Relaxed structures from a DFT study of an O vacancy near the interface of amorphous Al2O3 on bixbyite In2O3(001)

They can include metastable forms and reference structures, such as a clean host or a free molecule. Learned potentials proposed many of the starting structures, and made any amorphous part.

A periodic cell (Al44In48O137), relaxed in r2SCAN:
229
Lattice="10.1571 0 0 0 10.1571 0 0 0 26.5713" pbc="T T T"
O 6.496 4.041 0.117
O 1.971 4.517 0.276
O 3.885 9.487 0.338
In 2.682 7.785 0.944
In 7.885 2.708 1.111
In 0.09 4.97 1.08
In 7.604 7.765 1.133
In 0.216 9.845 1.06
In 5.295 0.588 1.242
In 2.714 2.789 1.239
In 5.345 5.447 1.242
O 9.319 1.255 2.092
O 1.198 6.449 2.136
O 6.312 9.11 2.127
O 4.205 4.048 2.228
O 4.007 6.806 2.329
O 1.721 9.182 2.409
O 3.667 1.347 2.547
O 8.741 4.15 2.478
O 6.79 6.352 2.516
O 9.074 8.672 2.461
O 6.506 1.758 2.621
O 1.371 3.643 2.681
In 7.826 0.137 3.323
In 2.655 5.258 3.315
In 0.477 7.774 3.648
In 9.974 2.689 3.688
In 5.514 7.778 3.666
In 4.918 2.693 3.766
In 2.658 0.169 3.994
In 7.785 5.241 4.059
O 1.344 1.716 4.838
O 6.438 3.696 4.838
O 9.097 6.83 4.806
O 3.996 8.74 4.758
O 8.735 1.287 4.872
O 3.653 4.154 4.908
O 1.722 6.37 4.88
O 6.784 9.21 4.853
O 6.311 6.456 5.235
O 1.237 9.126 5.209
O 4.094 1.353 5.279
O 9.197 4.049 5.262
In 0.144 0.51 6.233
In 2.681 2.721 6.233
In 7.768 2.715 6.242
In 5.211 4.92 6.249
In 0.144 5.605 6.228
In 2.658 7.795 6.22
In 7.744 7.799 6.216
In 5.222 9.988 6.213
O 6.326 1.387 7.201
O 1.254 4.062 7.205
O 4.086 6.462 7.2
O 9.167 9.14 7.191
O 3.626 9.229 7.542
O 1.706 1.301 7.588
O 6.79 4.149 7.579
O 8.71 6.374 7.565
O 6.398 8.774 7.626
O 9.105 1.749 7.65
O 4.02 3.685 7.68
O 1.317 6.834 7.653
In 7.736 0.194 8.42
In 2.665 5.257 8.43
In 0.485 2.722 8.774
In 5.577 2.745 8.807
In 4.846 7.827 8.753
In 9.913 7.793 8.777
In 2.663 0.184 9.113
In 7.744 5.273 9.123
O 6.387 6.863 9.849
O 4.01 1.764 9.92
O 9.096 3.671 9.899
O 1.292 8.781 9.87
O 6.801 1.327 9.978
O 1.693 4.148 9.983
O 3.615 6.402 9.956
O 8.681 9.232 9.956
O 4.067 9.179 10.327
O 1.235 1.376 10.364
O 6.365 4.105 10.364
O 9.143 6.453 10.363
In 5.191 0.583 11.337
In 2.675 2.712 11.332
In 0.097 4.874 11.325
In 5.201 5.672 11.3
In 2.636 7.81 11.262
In 7.665 7.827 11.319
In 0.069 10.024 11.306
In 7.809 2.739 11.354
O 4.097 4.109 12.176
O 1.209 6.406 12.306
O 6.247 9.207 12.284
O 9.203 1.394 12.468
O 1.618 9.152 12.604
O 6.429 1.863 12.69
O 1.327 3.622 12.738
O 8.789 4.144 12.749
O 6.648 6.485 12.663
O 3.93 6.953 12.732
O 9.063 8.766 12.652
O 3.66 1.377 12.813
In 2.664 5.245 13.406
In 7.682 0.133 13.485
In 0.325 7.648 13.764
In 4.962 2.881 13.864
In 5.37 7.858 14.013
In 2.59 -0.001 14.083
In 10.148 2.704 14.077
In 7.514 5.128 14.1
O 8.829 6.764 14.778
O 3.58 4.063 14.863
O 7.002 8.878 14.9
O 4.273 9.507 14.993
O 1.3 1.233 15.105
O 8.864 0.818 15.247
O 2.155 6.31 15.202
O 6.093 1.629 15.328
O 1.035 8.734 15.425
O 8.701 3.451 15.569
O 4.955 6.442 15.645
Al 7.719 1.987 15.919
Al 8.103 7.974 15.884
O 1.037 3.636 16.002
Al 0.115 0.001 16.12
Al 3.554 5.366 16.122
Al 4.919 0.521 16.155
Al 6.14 5.432 16.504
O 3.696 1.712 16.713
Al 1.914 2.192 16.662
Al 9.824 4.509 16.686
Al 1.473 7.045 16.69
O 9.12 8.937 17.004
O 4.881 4.323 17.094
O 10.053 6.243 17.093
O 7.023 7.258 17.122
O 7.638 4.843 17.42
O 0.746 0.98 17.515
O 5.684 9.864 17.507
O 7.456 1.941 17.649
O 2.731 5.996 17.619
O 1.405 8.324 18.021
Al 4.153 3.095 18.229
O 2.328 2.993 18.311
O 9.7 3.85 18.4
Al 7.861 6.301 18.402
Al 7.972 3.402 18.484
Al 5.892 8.209 18.465
Al 9.86 8.291 18.51
Al 6.552 0.742 18.726
O 4.185 7.91 18.84
Al 2.656 8.649 19.25
Al 0.847 0.762 19.277
O 5.028 1.764 19.322
Al 1.061 3.644 19.345
O 6.365 6.538 19.297
Al 3.292 6.076 19.352
O 9.014 7.037 19.516
O 6.95 9.283 19.48
O 4.251 4.443 19.564
O 2.53 0.222 19.663
O 6.909 3.867 19.733
O 9.802 9.636 19.677
O 7.684 1.373 20.103
O 0.362 2.205 20.206
O 1.849 4.937 20.219
O 2.207 7.338 20.325
Al 5.958 5.297 20.524
Al 3.968 0.99 20.709
Al 8.247 9.84 20.691
Al 6.482 2.542 20.921
O 4.364 6.237 21.113
Al 3.728 4.16 21.334
Al 8.583 6.798 21.31
O 3.107 2.425 21.465
Al 9.296 2.262 21.595
Al 1.69 6.154 21.639
O 5.541 1.2 21.729
O 7.322 5.669 21.699
O 3.76 9.483 21.737
O 5.463 3.928 21.768
O 7.894 8.385 21.814
O 10.076 6.12 22.02
O 9.186 0.537 22.055
O 7.778 2.949 22.094
Al 4.004 7.689 22.108
O 0.175 3.386 22.528
O 2.544 4.641 22.614
Al 1.868 2.853 22.8
O 1.522 0.969 22.941
O 2.448 7.314 22.862
Al 6.947 4.248 23.056
Al 2.972 10.144 23.174
Al 0.043 0.074 23.415
Al 9.979 4.948 23.413
O 5.218 7.733 23.446
Al 6.932 8.306 23.353
Al 5.743 1.193 23.473
O 0.135 8.559 23.944
O 6.906 10.029 23.989
O 4.125 0.924 24.115
O 6.136 5.401 24.149
O 6.179 2.737 24.153
O 8.443 4.683 24.158
O 7.959 7.386 24.429
Al 1.786 7.7 24.529
O 1.702 3.153 24.593
O 0.897 5.857 24.554
O 2.516 9.351 24.636
O 9.522 1.057 24.79
Al 4.84 6.371 24.864
Al 2.351 4.866 25.169
O 4.13 4.598 25.301
Al 7.497 5.801 25.252
Al 7.943 0.369 25.372
Al 9.461 7.785 25.391
O 3.154 6.821 25.459
Al 0.498 2.265 25.567
Al 5.289 3.28 25.567
Al 3.243 0.48 25.733
O 6.033 6.746 26.272
O 0.891 8.084 26.319
O 8.622 9.159 26.301
O 4.237 2.021 26.427
O 1.612 1.178 26.523
O 6.962 1.189 26.517
O 9.61 3.238 26.549
O 8.804 6.35 26.533

A periodic cell (Al88In96O275, charge +2), relaxed in HSE06:
459
Lattice="10.1571 10.1571 0 -10.1571 10.1571 0 0 0 26.5713" pbc="T T T"
O 1.586 11.242 0.041
O -0.611 13.337 0.014
O -3.573 4.012 0.137
O -3.752 14.096 0.212
O 1.942 14.615 0.181
O 1.983 4.47 0.283
O -6.292 9.457 0.345
O 3.89 9.454 0.352
In -7.482 7.737 0.907
In 2.689 7.766 0.96
In 0.105 15.077 1.038
In -2.241 2.67 1.127
In 0.107 4.922 1.1
In 7.624 7.749 1.13
In 0.211 9.789 1.113
In 0.225 19.996 1.064
In -4.841 5.388 1.197
In -2.55 7.703 1.164
In 5.295 10.717 1.245
In -2.313 12.821 1.153
In 2.727 12.946 1.21
In 2.722 2.757 1.252
In 5.368 5.42 1.278
In -4.877 10.692 1.258
O -0.831 1.23 2.109
O -3.848 9.062 2.139
O 6.326 9.084 2.119
O -0.857 11.366 2.119
O 1.186 16.569 2.109
O 1.203 6.402 2.162
O 4.2 14.171 2.236
O -6.167 6.763 2.301
O 4.017 6.78 2.327
O -5.966 14.19 2.257
O -8.445 9.147 2.394
O 1.721 9.13 2.441
O -1.396 4.114 2.497
O -3.398 6.294 2.518
O -1.089 8.628 2.496
O 3.665 11.483 2.544
O -1.419 14.284 2.479
O -3.351 16.503 2.52
O -1.079 18.815 2.452
O -6.501 11.473 2.555
O 6.505 11.877 2.62
O 1.38 3.601 2.69
O -3.678 11.858 2.651
O 1.37 13.779 2.653
In 2.65 5.228 3.321
In -2.343 10.258 3.335
In 7.827 10.272 3.32
In 2.644 15.389 3.296
In -4.663 7.733 3.647
In 0.476 17.898 3.621
In -0.182 2.669 3.697
In 0.48 7.734 3.665
In 5.517 7.766 3.657
In -0.186 12.828 3.666
In -5.252 12.823 3.771
In 4.91 12.822 3.756
In -7.513 10.297 3.986
In 2.657 10.309 3.989
In -2.383 5.21 4.052
In -2.367 15.38 4.052
O -6.169 8.712 4.749
O -1.065 6.791 4.811
O 4.002 8.72 4.762
O 6.781 9.192 4.849
O 1.334 11.858 4.827
O -3.731 13.846 4.83
O 6.425 13.829 4.83
O -1.061 16.971 4.799
O 1.337 1.691 4.851
O 3.644 4.131 4.925
O 1.724 6.344 4.898
O -3.392 9.18 4.855
O -1.429 11.433 4.871
O 8.733 11.423 4.871
O 3.641 14.293 4.903
O 1.714 16.508 4.863
O -3.859 6.432 5.231
O 6.306 6.44 5.229
O -8.929 9.104 5.194
O 1.244 9.109 5.218
O -0.969 4.026 5.272
O -6.083 11.486 5.281
O 4.08 11.493 5.279
O -0.964 14.193 5.257
In 0.133 0.488 6.218
In -2.402 2.692 6.225
In 2.666 2.702 6.228
In 0.136 5.582 6.225
In -7.511 7.777 6.197
In -2.429 7.778 6.194
In 2.657 7.781 6.215
In 7.739 7.784 6.198
In -4.953 9.96 6.191
In 5.214 9.968 6.196
In 0.134 10.658 6.207
In -2.399 12.863 6.215
In 2.662 12.871 6.212
In -4.957 15.068 6.231
In 5.193 15.058 6.226
In 0.137 15.754 6.21
O 1.247 4.052 7.229
O -6.09 6.442 7.197
O 4.081 6.445 7.219
O -1.006 9.132 7.157
O -3.852 11.531 7.173
O 6.315 11.52 7.184
O 1.245 14.223 7.205
O -0.998 19.284 7.186
O -6.551 9.212 7.54
O 3.624 9.214 7.546
O -1.068 1.725 7.641
O -3.392 4.127 7.559
O -1.452 6.372 7.555
O -3.779 8.76 7.618
O 6.393 8.756 7.621
O -8.47 11.447 7.597
O 1.682 11.464 7.578
O -1.07 11.901 7.635
O -3.392 14.29 7.57
O -1.451 16.53 7.554
O 1.309 16.987 7.64
O 1.317 6.817 7.657
O -6.164 13.833 7.679
O 3.992 13.833 7.672
In 2.66 5.251 8.431
In 7.726 10.333 8.399
In -2.443 10.35 8.362
In 2.654 15.417 8.424
In -5.34 7.808 8.727
In -0.241 7.804 8.728
In 4.845 7.812 8.74
In 0.451 12.9 8.742
In 0.462 2.705 8.753
In -4.619 12.879 8.757
In 5.538 12.875 8.758
In -0.236 17.958 8.751
In -2.431 5.263 9.076
In -7.518 10.332 9.104
In 2.652 10.359 9.08
In -2.434 15.435 9.083
O -3.798 6.839 9.828
O -1.075 3.683 9.855
O 6.375 6.847 9.864
O 1.284 8.806 9.857
O -1.483 9.248 9.888
O -3.397 11.483 9.934
O 6.752 11.462 9.934
O 3.973 11.922 9.939
O -1.098 13.858 9.871
O 1.292 18.931 9.899
O 1.691 4.145 10.012
O 3.608 6.389 9.99
O 8.689 9.237 9.951
O -6.184 11.937 9.959
O 1.666 14.325 9.984
O 3.597 16.563 9.973
O -3.831 4.09 10.305
O -1.015 6.474 10.324
O -6.107 9.178 10.31
O 4.058 9.181 10.303
O 1.202 11.576 10.337
O -3.874 14.262 10.325
O -1.012 16.632 10.327
O 1.208 1.381 10.37
In -2.512 7.847 11.211
In 0.043 10.076 11.217
In -2.424 2.728 11.263
In 0.087 4.906 11.258
In -4.955 5.626 11.273
In 5.199 5.642 11.299
In -7.505 7.841 11.303
In 7.689 7.82 11.279
In 2.651 7.876 11.251
In -4.984 10.718 11.275
In 5.158 10.728 11.312
In -2.446 12.941 11.279
In 2.625 12.891 11.335
In 0.096 15.09 11.285
In 0.083 20.156 11.31
In 2.611 2.705 11.351
O -3.92 9.192 12.229
O 6.236 9.165 12.228
O 4.085 14.238 12.207
O 1.209 6.459 12.278
O -1.029 1.381 12.373
O -1.078 11.58 12.368
O -6.053 14.236 12.372
O 1.21 16.605 12.361
O -1.164 8.855 12.543
O -1.435 4.153 12.597
O -3.393 6.428 12.597
O 1.625 9.272 12.591
O -3.825 12.03 12.636
O 6.373 11.992 12.633
O -1.454 14.417 12.627
O -3.451 16.584 12.647
O -6.164 6.895 12.71
O 3.936 6.904 12.714
O -8.514 9.197 12.668
O -1.099 18.919 12.67
O 1.336 3.71 12.801
O -6.634 11.492 12.834
O 3.552 11.519 12.825
O 1.266 13.838 12.754
In 2.66 5.341 13.386
In -2.548 10.334 13.441
In 7.624 10.292 13.424
In 2.684 15.444 13.406
In 0.306 7.847 13.553
In -5.394 12.839 13.845
In -0.303 12.927 13.848
In 0.363 17.892 13.813
In -0.238 2.743 13.887
In -4.677 7.778 13.916
In 5.444 7.8 13.916
In 4.846 12.911 13.867
In -2.329 5.351 14.096
In 2.476 10.344 14.246
In -2.468 15.49 14.195
In -7.641 10.229 14.284
O 7.002 8.865 14.842
O -1.155 7.044 14.854
O -3.214 8.953 14.877
O 4.07 9.094 14.925
O -5.9 9.248 14.931
O 3.592 14.302 14.869
O -1.223 17.002 14.947
O 6.592 13.714 15.047
O 1.018 1.47 15.073
O 3.568 4.445 15.128
O 0.945 11.748 15.118
O -1.902 13.656 15.117
O 5.893 5.906 15.216
O 0.912 9.094 15.238
O 8.619 11.281 15.186
O 5.724 11.352 15.17
O -4.231 11.781 15.248
O -1 4.136 15.273
O -4.011 6.146 15.266
O 1.706 6.492 15.282
O -1.551 11.03 15.278
O 2.152 16.525 15.262
O 1.082 19.105 15.418
Al 7.163 12.15 15.732
Al -2.177 8.062 15.921
Al 8.052 8.061 15.941
Al -2.661 12.281 15.903
Al -5.269 10.517 16.006
Al -0.042 0.225 16.09
Al 4.658 10.303 16.076
Al -0.085 10.403 16.089
O -6.776 11.482 16.073
O 3.215 11.339 16.229
Al -4.111 4.724 16.279
Al 4.877 5.025 16.32
Al 2.348 5.185 16.254
Al 0.771 7.637 16.334
Al 2.957 15.133 16.317
O 1.341 14.178 16.544
O 1.229 3.911 16.556
Al 1.904 2.145 16.683
Al 1.775 17.555 16.69
Al -0.455 4.67 16.846
Al 1.817 12.335 16.776
O -0.859 8.85 16.904
O -1.017 19.242 16.915
O 4.627 14.285 17.14
O -4.85 13.756 17.153
O -0.152 6.38 17.293
O 7.079 7.503 17.276
O -2.6 4.791 17.375
O 3.531 5.67 17.447
O -3.058 7.591 17.362
Al 0.021 15.087 17.398
O 0.26 16.814 17.364
O 0.662 1.108 17.521
O 5.498 9.829 17.535
O -4.406 10.052 17.456
O 7.168 12.177 17.483
O -1.82 15.056 17.504
O 0.603 11.2 17.566
O 3.027 16.405 17.612
O -2.512 12.196 17.657
O 1.374 8.282 17.93
O -8.622 8.672 17.975
O 2.556 2.775 18.333
O -0.541 3.776 18.423
Al -2.665 6.235 18.41
Al -4.223 8.463 18.424
Al -2.436 16.454 18.367
Al -0.222 18.371 18.361
Al -0.363 8.005 18.528
Al 5.886 8.225 18.493
O 2.47 12.973 18.492
Al -5.827 13.259 18.491
Al -2.237 3.213 18.582
Al 6.422 10.939 18.638
Al 4.194 13.404 18.599
Al -1.914 13.6 18.602
Al -3.498 11.038 18.724
O 4.173 7.834 18.8
O -5.897 8.232 18.887
O -0.133 14.06 18.863
Al 2.632 8.573 19.142
Al 1.125 3.554 19.217
O -4.207 6.448 19.194
Al -6.288 6.422 19.294
O 6.276 6.488 19.297
Al -7.485 8.777 19.295
Al 0.793 10.735 19.289
Al -9.318 10.875 19.264
O 4.978 11.934 19.343
Al 3.487 6.074 19.353
O -5.051 11.884 19.407
O -1.417 6.891 19.523
O -3.24 9.417 19.531
O 6.842 9.41 19.511
O -1.232 17.225 19.456
O 2.515 10.271 19.619
O -0.37 19.741 19.596
O -3.376 3.917 19.681
O 4.362 4.421 19.673
O -0.396 9.429 19.665
O -3.142 14.033 19.736
O 4.2 14.744 19.728
O -7.634 10.45 19.782
Al 1.328 13.558 19.784
O 7.715 11.715 19.865
O 1.865 4.94 19.969
O -2.341 11.576 20.113
O 2.251 17.432 20.093
O 0.411 2.191 20.177
O 2.226 7.28 20.237
O 0.438 12.109 20.337
Al -4.264 5.29 20.628
Al 8.253 9.843 20.599
Al -4.122 15.425 20.571
Al -1.899 9.81 20.725
Al 3.925 11.093 20.725
Al -6.103 11.132 20.795
O 1.945 14.888 20.786
Al 6.45 12.73 20.907
Al -3.549 12.697 20.973
O 4.39 6.216 21.136
O -5.709 6.403 21.185
Al -1.599 16.995 21.239
Al -1.603 6.753 21.326
Al 3.84 4.135 21.428
O 3.042 12.551 21.398
Al 1.61 16.525 21.446
Al -0.837 2.296 21.548
Al 1.695 6.105 21.524
Al 3.638 14.34 21.535
O -6.946 12.569 21.552
O -2.876 5.655 21.706
O 3.778 9.459 21.74
O 5.553 11.358 21.696
Al -0.774 12.345 21.683
O -2.805 15.852 21.715
O -2.284 8.346 21.826
O 7.87 8.418 21.76
O -6.366 9.496 21.788
O -4.508 11.349 21.773
O -4.588 14.067 21.816
O 5.433 14.077 21.8
O -0.091 16.346 21.941
O -2.38 2.959 22.029
O -0.073 6.087 21.96
O 9.163 10.719 21.954
Al 4.008 7.661 22.124
O -0.978 10.621 22.112
O -2.27 13.112 22.142
Al -6.089 7.739 22.25
O 0.175 3.391 22.496
O 2.498 4.639 22.469
O 0.296 13.524 22.542
Al 1.859 2.854 22.767
O 2.428 7.294 22.805
O 2.43 17.449 22.76
O -8.664 11.136 22.908
O 1.526 11.027 22.952
Al 1.947 12.873 22.962
Al -3.216 4.215 23.082
Al -3.136 14.383 23.11
Al 2.974 10.054 23.193
Al -7.202 10.197 23.181
O 2.944 14.438 23.171
Al 6.925 8.328 23.316
Al -0.12 15.124 23.337
Al 0.005 0.083 23.355
Al -0.16 4.946 23.391
O 5.228 7.707 23.442
Al -3.187 8.281 23.404
Al 0.048 10.158 23.468
Al -4.38 11.325 23.525
Al 5.715 11.344 23.456
O -4.896 7.738 23.553
O 0.141 18.731 23.898
O 0.153 8.494 23.98
O -3.235 9.993 24.037
O 6.894 10.041 23.966
O -1.701 4.664 24.13
O -6.025 11.089 24.125
O 4.096 11.062 24.09
O -1.645 14.898 24.13
O -4.022 5.361 24.185
O -3.93 12.87 24.197
O 6.177 12.876 24.15
O -3.969 15.542 24.168
O -2.16 7.338 24.449
O 1.006 15.952 24.446
O -2.193 17.612 24.409
O 0.921 5.83 24.533
Al 1.794 7.635 24.514
Al 1.808 17.798 24.498
O 1.695 3.164 24.553
O -7.624 9.322 24.59
O -0.658 1.071 24.726
O 2.542 9.283 24.662
O 1.669 13.093 24.715
O -0.643 11.132 24.837
Al 4.864 6.317 24.877
Al -5.272 6.361 24.945
Al 2.443 14.837 25.027
O 4.132 4.543 25.214
Al 2.361 4.855 25.197
Al -2.604 16.034 25.203
Al -2.634 5.755 25.279
O 3.166 6.754 25.443
Al -0.669 7.73 25.438
Al -2.214 10.456 25.433
Al 7.934 10.541 25.352
O 3.21 17.004 25.412
Al -0.684 18.006 25.371
Al 0.504 2.252 25.534
Al -4.883 13.389 25.588
Al 5.358 13.398 25.624
O 4.23 14.775 25.602
Al -6.921 10.598 25.735
Al 0.447 12.322 25.675
Al 3.226 10.601 25.754
O -4.059 6.726 26.308
O 6.053 6.698 26.28
O 0.915 8.03 26.35
O -1.522 9.093 26.349
O 8.645 9.196 26.302
O 0.909 18.217 26.267
O -5.941 12.135 26.439
O 4.244 12.129 26.422
O -8.559 11.305 26.489
O 6.951 11.348 26.504
O -1.333 16.537 26.495
O -0.523 3.198 26.555
O -1.321 6.297 26.555
O -3.204 11.276 26.562
